Relaxed structures: Cd0.3125Mg0.6875S0.8125Se0.1875/In0.25Ga0.75P on GaAs(110)

Each layer is strained to the substrate's lattice, and an alloy is one quasirandom cell.

Bulk Cd0.3125Mg0.6875S0.8125Se0.1875, strained in its (110) plane (5 Cd, 11 Mg, 13 S and 3 Se atoms), relaxed in r2SCAN+rVV10:
32
Lattice="7.9917 0 0 0 11.302 0 0 0 8.3147" pbc="T T T"
S 5.999 4.227 1.043
S 1.998 9.764 1.04
Cd 0.012 0.035 1.066
Cd 3.994 0.014 1.051
S 1.995 4.273 1.107
Mg 4.004 5.629 1.051
Mg 7.985 5.63 1.051
S 6.003 9.808 1.103
S 4.009 1.521 3.082
Mg 1.992 2.845 3.056
Mg 5.998 2.916 3.119
S 4.006 7.005 3.086
S 7.982 6.998 3.083
Mg 1.997 8.394 3.06
Mg 5.996 8.393 3.052
S 7.979 1.483 3.153
Se 2 4.286 5.128
Se 6.05 9.838 5.13
Mg 0.002 0.141 5.194
Cd 3.974 0.112 5.181
S 5.995 4.252 5.195
Mg 4.06 5.733 5.187
Mg 7.93 5.733 5.184
Se 1.928 9.796 5.198
S 7.911 1.423 7.259
S 4.065 1.468 7.305
Cd 1.98 2.878 7.324
Mg 5.998 2.932 7.276
S 0.058 6.934 7.306
S 3.952 6.947 7.306
Mg 2 8.397 7.334
Cd 6.006 8.423 7.325

A superlattice of the two layers (10 Cd, 24 Ga, 8 In, 22 Mg, 32 P, 26 S and 6 Se atoms), relaxed in r2SCAN:
128
Lattice="7.9917 0 0 0 11.302 0 0 0 32.1758" pbc="T T T"
Cd 3.99 0.017 0.927
Cd 0.002 0.018 0.999
S 1.994 4.127 0.98
S 5.993 4.125 1.047
Mg 3.996 5.578 1.02
Mg 7.987 5.579 1.001
S 5.992 9.719 0.976
S 1.997 9.701 1.069
Mg 5.994 8.279 2.948
Mg 1.986 2.706 2.989
Mg 1.993 8.257 3.046
S 4.011 1.404 3.071
Mg 6.003 2.781 3.13
S 4.009 6.885 3.086
S 7.974 6.873 3.072
S 7.976 1.363 3.174
Se 6.052 9.708 5.047
Se 1.999 4.171 5.053
Mg 0.011 -0.001 5.178
S 5.994 4.132 5.18
Mg 4.066 5.606 5.17
Mg 7.924 5.607 5.166
Se 1.936 9.667 5.17
Cd 3.98 11.294 5.167
S 7.916 1.303 7.223
Mg 6.003 2.802 7.247
S 4.064 1.35 7.295
Cd 1.981 2.777 7.267
S 0.054 6.811 7.284
S 3.948 6.821 7.279
Mg 1.998 8.269 7.294
Cd 6 8.306 7.258
S 5.999 4.111 9.313
Mg 4.01 5.513 9.343
S 1.999 9.638 9.303
Cd 0.005 11.203 9.334
S 1.993 4.162 9.38
Mg 7.978 5.52 9.353
S 5.994 9.674 9.37
Cd 3.991 11.201 9.368
Mg 1.991 2.721 11.321
Mg 1.995 8.259 11.305
Mg 5.997 8.273 11.331
S 4.01 1.4 11.412
S 7.981 1.364 11.409
Mg 6.004 2.789 11.368
S 4.009 6.885 11.374
S 7.978 6.873 11.392
Mg 0.015 0.014 13.435
S 5.995 4.128 13.421
Se 2.002 4.153 13.399
Se 1.938 9.683 13.405
Se 6.053 9.727 13.401
Cd 3.98 0.004 13.542
Mg 4.063 5.59 13.456
Mg 7.929 5.598 13.494
S 7.938 1.364 15.472
Mg 5.992 2.836 15.498
Mg 2.022 8.311 15.544
S 3.969 6.849 15.578
S 0.031 6.892 15.615
S 4.067 1.328 15.731
Cd 2.009 2.878 15.704
Cd 5.973 8.429 15.69
P 2.113 9.932 17.432
P 6.002 4.389 17.475
P 1.999 4.483 17.626
In 0.008 11.269 17.606
Ga 4.042 5.693 17.657
Ga 7.954 5.703 17.673
P 5.898 9.894 17.702
Ga 4 11.274 17.682
P 3.997 1.373 19.578
P 0.003 1.452 19.629
In 2.02 2.949 19.624
In 5.977 2.956 19.557
P 4.092 7.11 19.577
P 7.9 7.137 19.574
In 2.015 8.581 19.559
Ga 5.981 8.558 19.645
Ga 4.009 0.088 21.571
Ga 7.981 0.1 21.558
P 2.009 4.482 21.628
P 5.984 4.45 21.606
Ga 4.012 5.79 21.553
Ga 7.976 5.797 21.557
P 5.995 10.001 21.569
P 1.996 10.076 21.617
P 7.984 1.655 23.368
Ga 5.984 2.976 23.445
P 3.996 7.218 23.44
Ga 2.013 8.574 23.446
P 4.01 1.573 23.455
Ga 2.011 2.986 23.461
P 7.99 7.24 23.454
Ga 5.978 8.567 23.464
Ga 4.01 0.076 25.336
P 5.993 4.428 25.316
P 1.997 4.456 25.334
Ga 7.974 5.793 25.349
P 2.093 9.987 25.318
In 7.972 0.077 25.354
Ga 4.011 5.789 25.351
P 5.897 9.908 25.407
P 3.995 1.365 27.317
P 7.895 7.114 27.336
In 2.017 2.952 27.379
In 5.971 2.956 27.393
P 4.084 7.078 27.363
Ga 5.969 8.545 27.371
In 2.011 8.555 27.404
P 7.989 1.45 27.456
Ga 4.008 0.082 29.299
Ga 7.971 5.815 29.334
P 5.99 9.995 29.307
Ga 7.972 0.085 29.361
P 1.996 4.49 29.399
P 5.987 4.462 29.444
Ga 4.007 5.805 29.365
P 1.995 10.082 29.45
P 3.999 1.589 31.133
Ga 1.991 2.891 31.134
Ga 5.991 8.491 31.143
P 7.984 1.58 31.199
Ga 5.995 2.887 31.193
P 7.99 7.202 31.233
Ga 1.996 8.505 31.209
P 3.992 7.204 31.251
